Relaxed structures from a DFT study of one Sc atom on free-standing monolayer h-BN with a 21.8° tilt boundary of pentagons and heptagons, with B-B bonds

They can include metastable forms and reference structures, such as a clean host or a free molecule. Learned potentials proposed many of the starting structures, and made any amorphous part.

A slab (B48N48Sc, net moment 1 μB), relaxed in r2SCAN+rVV10:
97
Lattice="13.252 0 0 0 19.331 0 0 0 14" pbc="T T F"
N 3.401 9.672 5.103
N 10.027 9.67 5.071
B 4.264 8.564 5.22
B 10.891 8.564 5.204
N 12.264 10.386 5.25
B 4.263 10.778 5.237
B 10.89 10.776 5.195
N 5.637 8.956 5.267
N 12.264 8.957 5.256
B 8.632 9.671 5.332
N 5.635 10.385 5.277
N 3.773 7.273 5.441
N 10.399 7.275 5.431
B 2.006 9.671 5.355
N 10.397 12.066 5.414
B 0.029 7.987 5.484
B 6.655 7.986 5.486
N 1.438 8.307 5.499
N 8.065 8.308 5.49
N 1.437 11.033 5.514
N 8.064 11.033 5.485
B 0.028 11.355 5.488
B 6.653 11.355 5.493
N 3.77 12.066 5.474
B 2.348 7.146 5.588
B 8.973 7.147 5.579
B 2.345 12.194 5.619
B 8.972 12.194 5.565
B 4.748 6.261 5.71
B 11.375 6.266 5.7
N 6.161 6.608 5.678
N 12.787 6.609 5.671
N 6.157 12.73 5.694
N 12.786 12.733 5.673
B 4.744 13.078 5.744
B 11.373 13.075 5.686
N 8.501 13.531 5.842
B 0.468 5.534 5.913
B 7.092 5.533 5.921
N 1.879 5.809 5.863
N 8.505 5.811 5.859
N 1.876 13.528 5.908
B 0.465 13.806 5.939
B 7.089 13.807 5.922
N 4.269 4.943 6.028
N 10.893 4.948 6.015
N 10.889 14.392 5.991
B 2.833 4.74 6.098
B 9.458 4.744 6.092
N 4.263 14.392 6.076
B 9.455 14.598 6.066
N 6.625 4.192 6.214
N 13.251 4.19 6.198
B 2.828 14.597 6.162
N 6.622 15.146 6.219
N 13.248 15.151 6.226
B 11.838 15.452 6.236
B 5.219 3.878 6.273
B 11.845 3.889 6.252
B 5.216 15.458 6.305
N 2.354 3.432 6.449
N 8.977 15.906 6.424
N 11.377 2.549 6.55
B 0.936 3.139 6.498
B 7.559 3.14 6.506
N 8.981 3.436 6.453
N 2.349 15.9 6.54
B 7.557 16.2 6.495
N 11.365 16.788 6.507
N 4.758 2.54 6.573
B 0.929 16.194 6.568
N 4.759 16.794 6.613
B 12.297 1.439 6.748
B 3.329 2.401 6.734
B 9.949 16.925 6.717
B 12.288 17.892 6.749
B 5.671 1.401 6.774
N 0.445 1.792 6.816
N 7.082 1.79 6.815
B 9.952 2.417 6.751
B 3.333 16.931 6.826
N 7.083 17.549 6.809
B 5.672 17.933 6.788
N 5.133 0.003 6.928
N 0.431 17.547 6.888
N 11.763 0.009 6.983
B 10.299 0.006 7.206
B 1.448 0.816 7.185
B 8.074 0.833 7.161
N 2.853 1.165 7.186
N 9.477 1.185 7.236
N 9.478 18.156 7.215
B 8.075 18.506 7.153
B 3.691 19.327 7.172
N 2.876 18.159 7.303
B 1.453 18.507 7.338
Sc 13.009 18.909 8.929

A slab (B48N48Sc, net moment 1 μB), relaxed in r2SCAN+rVV10:
97
Lattice="13.252 0 0 0 19.331 0 0 0 14" pbc="T T F"
N 3.401 9.663 5.105
N 10.027 9.661 5.088
B 4.264 8.556 5.235
B 10.89 8.556 5.235
B 4.263 10.769 5.238
B 10.889 10.769 5.204
N 5.637 8.948 5.281
N 12.263 8.949 5.279
N 5.636 10.377 5.283
N 12.263 10.378 5.26
B 2.007 9.662 5.367
B 8.633 9.663 5.355
N 10.397 12.061 5.424
N 3.773 7.269 5.474
N 10.399 7.271 5.485
B 0.028 7.983 5.522
B 6.655 7.982 5.52
N 1.438 8.304 5.528
N 8.065 8.304 5.528
N 1.437 11.024 5.521
N 8.064 11.025 5.504
B 0.027 11.346 5.495
B 6.654 11.346 5.506
N 3.771 12.057 5.477
B 2.348 7.143 5.629
B 8.974 7.145 5.633
B 2.345 12.182 5.624
B 8.972 12.186 5.585
N 6.161 6.608 5.726
N 12.787 6.61 5.734
N 6.158 12.721 5.706
N 12.784 12.723 5.678
B 11.371 13.07 5.702
B 4.748 6.262 5.76
B 11.374 6.264 5.771
B 4.747 13.065 5.751
N 1.879 5.813 5.927
N 8.505 5.814 5.928
N 1.876 13.517 5.914
N 8.502 13.52 5.872
B 0.46 13.794 5.938
B 7.091 13.795 5.943
B 0.466 5.538 5.989
B 7.093 5.537 5.983
N 10.888 14.385 6.027
N 4.268 4.949 6.096
N 10.894 4.952 6.106
N 4.265 14.381 6.084
B 9.454 14.587 6.108
B 2.832 4.747 6.172
B 9.458 4.749 6.175
B 2.832 14.573 6.17
N 6.624 15.136 6.238
N 13.239 15.133 6.213
B 5.22 3.887 6.342
N 6.625 4.198 6.281
N 13.249 4.201 6.291
B 5.222 15.446 6.31
B 11.836 15.447 6.279
B 11.845 3.889 6.353
N 2.354 3.442 6.534
N 8.98 3.442 6.532
N 2.352 15.888 6.538
N 8.977 15.893 6.471
B 7.559 16.191 6.523
N 4.758 2.549 6.644
B 0.931 3.147 6.584
B 7.56 3.144 6.572
B 0.912 16.179 6.551
N 4.765 16.788 6.6
N 11.375 16.781 6.604
N 11.38 2.551 6.654
B 5.669 1.409 6.825
B 12.294 1.412 6.841
B 3.33 2.418 6.814
B 9.954 2.419 6.819
B 3.347 16.916 6.784
B 9.95 16.914 6.771
N 7.078 17.542 6.829
B 5.673 17.93 6.798
B 12.278 17.922 6.82
N 0.445 1.803 6.885
N 7.077 1.792 6.863
N 0.439 17.534 6.858
N 5.123 0.001 6.955
N 11.742 -0.002 6.964
B 3.685 0.008 7.19
B 10.301 -0.002 7.187
B 1.443 0.832 7.191
B 8.072 0.828 7.185
N 2.851 1.172 7.248
N 2.849 18.153 7.238
N 9.469 18.151 7.226
B 1.42 18.543 7.2
B 8.073 18.5 7.168
N 9.47 1.174 7.254
Sc 1.709 16.877 8.912

A slab (B48N48Sc, net moment 1 μB), relaxed in r2SCAN+rVV10:
97
Lattice="13.252 0 0 0 19.331 0 0 0 14" pbc="T T F"
N 3.4 9.665 5.029
N 10.028 9.665 5.031
B 4.263 8.558 5.159
B 10.89 8.559 5.167
N 5.636 8.95 5.203
N 12.263 8.951 5.218
N 5.636 10.379 5.204
N 12.263 10.379 5.219
B 4.263 10.772 5.159
B 10.891 10.771 5.168
B 2.007 9.665 5.3
B 8.633 9.665 5.294
N 3.771 7.271 5.399
N 10.398 7.271 5.403
B 6.653 7.983 5.442
B 6.654 11.346 5.441
N 3.772 12.06 5.395
N 10.399 12.059 5.408
B 0.028 7.984 5.457
N 1.438 8.306 5.462
N 8.063 8.305 5.452
N 1.438 11.025 5.461
N 8.064 11.025 5.452
B 0.029 11.345 5.458
N 6.158 6.609 5.646
B 2.346 7.146 5.558
B 8.972 7.146 5.553
B 2.347 12.185 5.554
B 8.973 12.183 5.555
N 6.16 12.722 5.641
B 4.746 6.263 5.682
B 11.373 6.265 5.695
N 12.785 6.611 5.663
N 12.786 12.72 5.666
B 4.747 13.068 5.675
B 11.374 13.063 5.701
N 8.502 5.814 5.846
N 1.878 13.518 5.847
N 8.502 13.515 5.846
B 0.464 5.54 5.921
B 7.089 5.537 5.901
N 1.876 5.815 5.856
B 0.467 13.791 5.916
B 7.09 13.794 5.896
N 4.264 4.951 6.018
N 10.891 4.953 6.033
N 4.268 14.382 6.005
N 10.892 14.376 6.041
B 2.829 4.75 6.098
B 9.455 4.751 6.097
B 2.833 14.583 6.083
B 9.453 14.578 6.097
N 6.62 4.198 6.198
N 13.248 4.203 6.229
N 6.621 15.134 6.189
N 13.251 15.13 6.22
B 5.215 3.888 6.262
B 11.842 3.894 6.292
B 5.217 15.446 6.25
B 11.846 15.429 6.299
N 2.358 15.89 6.441
N 8.97 15.885 6.444
B 0.931 3.149 6.518
B 7.552 3.145 6.494
N 2.351 3.445 6.463
N 8.974 3.446 6.457
B 0.941 16.186 6.494
B 7.551 16.188 6.485
N 4.751 2.551 6.567
N 11.377 2.558 6.605
N 4.757 16.784 6.554
N 11.377 16.773 6.613
B 3.325 2.42 6.743
B 3.331 16.915 6.727
B 9.941 16.897 6.747
B 5.663 17.927 6.745
B 5.661 1.41 6.752
B 12.294 1.424 6.794
N 0.449 1.8 6.822
N 7.067 1.796 6.791
B 9.946 2.428 6.757
N 0.467 17.537 6.79
N 7.072 17.54 6.787
B 12.312 17.924 6.793
N 5.117 0.002 6.884
N 11.745 0.008 6.925
B 3.679 0.002 7.118
B 1.446 0.83 7.133
B 8.06 0.832 7.118
B 1.455 18.502 7.122
B 8.057 18.508 7.121
B 10.296 0.025 7.163
N 2.845 1.177 7.185
N 9.454 1.186 7.19
N 2.852 18.155 7.173
N 9.469 18.157 7.181
Sc 11.153 17.817 8.971

A slab (B48N48Sc, net moment 1 μB), relaxed in r2SCAN+rVV10:
97
Lattice="13.252 0 0 0 19.331 0 0 0 14" pbc="T T F"
N 3.401 9.665 5.087
N 10.03 9.665 5.062
B 4.264 8.559 5.218
B 10.894 8.56 5.204
B 4.264 10.772 5.218
B 10.894 10.771 5.204
N 5.638 8.951 5.258
N 12.267 8.951 5.26
B 8.636 9.665 5.333
N 5.638 10.38 5.258
N 12.267 10.38 5.261
N 10.401 7.274 5.448
B 2.01 9.665 5.363
N 10.401 12.057 5.448
N 3.773 7.273 5.466
B 0.031 7.987 5.514
B 6.656 7.985 5.495
N 1.44 8.307 5.529
N 8.066 8.306 5.497
N 1.44 11.023 5.529
N 8.066 11.025 5.497
B 0.031 11.344 5.515
B 6.656 11.346 5.495
N 3.773 12.058 5.467
B 2.349 7.149 5.631
B 8.975 7.148 5.599
B 2.349 12.182 5.632
B 8.975 12.182 5.599
B 4.748 6.265 5.75
B 11.376 6.272 5.749
N 6.161 6.611 5.705
N 12.789 6.615 5.726
N 6.161 12.719 5.705
N 12.789 12.716 5.726
B 11.376 13.059 5.75
B 4.748 13.065 5.751
N 1.88 5.821 5.94
N 8.505 5.818 5.897
N 1.88 13.51 5.94
N 8.505 13.513 5.897
B 0.468 5.547 5.999
B 7.094 5.541 5.957
B 0.468 13.784 6
B 7.094 13.79 5.958
B 9.458 4.756 6.148
N 4.268 4.955 6.093
N 10.893 4.962 6.087
N 4.269 14.376 6.094
N 10.893 14.369 6.088
B 9.458 14.575 6.148
B 2.833 4.754 6.182
B 2.833 14.577 6.182
B 5.221 3.89 6.329
B 11.843 3.905 6.348
N 6.626 4.202 6.257
N 13.25 4.211 6.314
N 6.626 15.129 6.258
N 13.25 15.12 6.314
B 5.221 15.441 6.329
B 11.843 15.426 6.349
B 7.559 3.148 6.542
N 2.354 3.45 6.549
N 8.978 3.448 6.503
N 2.355 15.881 6.549
N 8.979 15.883 6.503
B 7.559 16.183 6.543
N 4.763 2.552 6.628
N 11.372 2.57 6.635
B 0.934 3.16 6.612
B 0.934 16.171 6.611
N 4.763 16.778 6.628
N 11.372 16.761 6.636
B 5.673 1.406 6.798
B 12.284 1.445 6.838
N 7.081 1.794 6.832
B 3.337 2.417 6.801
B 9.949 2.428 6.79
B 3.337 16.914 6.801
B 9.95 16.903 6.79
N 7.081 17.537 6.832
B 5.673 17.924 6.798
B 12.284 17.886 6.838
N 5.138 0 6.928
N 0.44 1.803 6.903
N 0.441 17.528 6.902
N 11.75 0 6.958
B 3.696 0 7.145
B 1.462 0.814 7.13
B 1.462 18.517 7.13
B 10.292 0 7.173
B 8.071 0.829 7.153
N 2.866 1.167 7.205
N 9.471 1.177 7.219
N 2.866 18.163 7.204
N 9.471 18.154 7.219
B 8.071 18.502 7.153
Sc 13.08 0.008 8.938

A slab (B48N48Sc, net moment 1 μB), relaxed in r2SCAN+rVV10:
97
Lattice="13.252 0 0 0 19.331 0 0 0 14" pbc="T T F"
N 3.4 9.664 5.92
N 10.024 9.664 5.905
Sc 0.257 0.005 5.973
B 10.888 8.559 6.044
B 4.262 10.772 6.046
B 10.888 10.77 6.037
B 4.262 8.558 6.057
N 12.262 8.95 6.091
N 5.635 8.951 6.105
N 5.635 10.379 6.097
N 12.262 10.379 6.087
B 2.006 9.665 6.182
B 8.631 9.665 6.178
N 3.77 7.27 6.296
N 10.396 7.273 6.293
B 0.027 7.984 6.337
B 6.652 7.984 6.342
N 1.437 8.304 6.346
N 8.062 8.306 6.347
N 1.437 11.027 6.335
N 8.062 11.025 6.338
B 0.027 11.347 6.326
B 6.652 11.347 6.33
N 3.77 12.062 6.275
N 10.396 12.057 6.279
B 2.345 7.144 6.446
B 2.345 12.188 6.427
B 8.971 12.183 6.436
N 6.157 6.61 6.548
N 12.785 6.61 6.547
B 8.971 7.148 6.45
N 6.157 12.723 6.528
N 12.785 12.721 6.53
B 4.745 6.262 6.58
B 11.371 6.27 6.587
B 4.745 13.071 6.557
B 11.371 13.062 6.569
N 1.876 5.81 6.737
N 1.876 13.523 6.714
N 8.501 13.514 6.733
B 0.465 5.538 6.8
B 7.089 5.539 6.806
N 8.501 5.819 6.753
B 0.465 13.795 6.779
B 7.089 13.793 6.785
N 4.265 4.947 6.909
N 10.889 4.962 6.936
N 4.265 14.386 6.884
N 10.889 14.37 6.915
B 2.83 4.743 6.98
B 9.453 4.758 7.007
B 2.83 14.59 6.956
B 9.453 14.575 6.986
N 6.62 4.199 7.101
N 13.248 4.198 7.103
N 6.62 15.133 7.08
N 13.248 15.135 7.083
B 5.215 15.449 7.135
B 5.215 3.883 7.157
B 11.839 3.903 7.184
B 11.839 15.429 7.166
N 2.352 3.434 7.338
N 2.352 15.898 7.317
N 8.973 15.88 7.349
B 0.935 3.146 7.383
B 7.554 3.148 7.396
N 8.973 3.452 7.367
B 0.935 16.186 7.365
B 7.554 16.184 7.379
N 4.755 16.787 7.441
N 4.755 2.545 7.458
N 11.368 2.575 7.503
N 11.368 16.756 7.489
B 5.667 1.404 7.645
B 3.329 2.407 7.634
B 3.329 16.924 7.618
B 9.944 16.899 7.638
B 5.667 17.927 7.635
B 12.273 1.438 7.669
N 0.444 1.789 7.696
N 7.075 1.794 7.682
B 9.944 2.431 7.652
N 0.444 17.541 7.684
N 7.075 17.537 7.671
B 12.273 17.893 7.66
N 5.127 -0.001 7.782
N 11.749 -0.001 7.799
B 3.687 -0.001 8.027
B 10.292 -0.001 8.001
B 8.068 0.828 7.996
B 8.067 18.501 7.99
B 1.449 0.816 8.075
N 2.857 1.172 8.095
N 9.468 1.174 8.059
N 2.857 18.156 8.086
N 9.468 18.154 8.051
B 1.449 18.512 8.069

A slab (B48N48Sc, net moment 1 μB), relaxed in r2SCAN+rVV10:
97
Lattice="13.252 0 0 0 19.331 0 0 0 14" pbc="T T F"
N 3.404 9.665 5.839
N 10.031 9.665 5.851
B 4.266 8.559 5.968
B 10.894 8.559 5.97
N 5.638 8.952 6.018
N 12.267 8.95 6.018
N 5.638 10.381 6.01
N 12.267 10.381 6.018
B 4.266 10.774 5.957
B 10.894 10.772 5.969
Sc 1.653 0.004 6.08
B 2.007 9.666 6.082
B 8.634 9.665 6.092
N 3.774 7.267 6.181
N 10.402 7.266 6.179
B 0.032 7.974 6.221
B 6.656 7.98 6.23
N 1.441 8.299 6.228
N 8.066 8.301 6.236
N 1.441 11.034 6.223
N 8.066 11.03 6.236
B 0.032 11.357 6.218
B 6.656 11.352 6.225
N 3.774 12.067 6.163
N 10.402 12.065 6.177
B 2.348 7.135 6.309
B 8.975 7.14 6.321
B 2.348 12.198 6.298
B 8.975 12.191 6.319
B 11.377 6.25 6.426
B 4.749 6.252 6.437
N 6.161 6.601 6.413
N 12.791 6.59 6.392
N 6.161 12.731 6.403
N 12.791 12.741 6.388
B 4.749 13.081 6.424
B 11.377 13.082 6.423
N 1.879 13.542 6.548
B 0.469 5.506 6.606
B 7.093 5.525 6.648
N 1.879 5.79 6.557
N 8.505 5.802 6.589
N 8.505 13.53 6.585
B 0.469 13.826 6.6
B 7.092 13.807 6.641
N 4.266 4.929 6.733
N 10.897 4.929 6.73
N 4.266 14.404 6.722
N 10.897 14.402 6.726
B 2.831 4.722 6.783
B 9.46 4.733 6.815
B 2.831 14.611 6.774
B 9.46 14.598 6.811
N 0.002 4.15 6.864
N 6.622 4.182 6.932
N 6.622 15.15 6.925
N 0.002 15.181 6.86
B 11.845 15.472 6.947
B 5.217 3.866 6.979
B 11.845 3.859 6.951
B 5.217 15.466 6.971
B 0.933 3.087 7.145
N 2.351 3.404 7.112
N 2.351 15.928 7.106
B 0.933 16.244 7.141
B 7.56 3.133 7.227
N 8.981 3.428 7.174
N 8.981 15.903 7.17
B 7.56 16.199 7.222
N 4.752 2.525 7.275
N 11.38 2.527 7.267
N 4.752 16.807 7.27
N 11.38 16.804 7.264
B 12.281 1.384 7.446
N 0.461 1.715 7.442
B 3.324 2.388 7.426
B 3.324 16.943 7.421
N 0.461 17.616 7.441
B 12.281 17.947 7.444
B 5.673 1.396 7.489
N 7.078 1.787 7.539
B 9.953 2.406 7.468
B 9.953 16.925 7.464
N 7.078 17.544 7.536
B 5.673 17.935 7.486
N 5.134 0 7.632
N 11.723 0 7.623
B 3.69 0 7.836
B 10.292 0 7.883
B 8.07 0.83 7.885
N 2.831 1.155 7.904
N 9.468 1.178 7.945
N 2.831 18.176 7.901
N 9.468 18.152 7.942
B 8.07 18.501 7.884
B 1.404 0.799 8.161
B 1.404 18.53 8.159
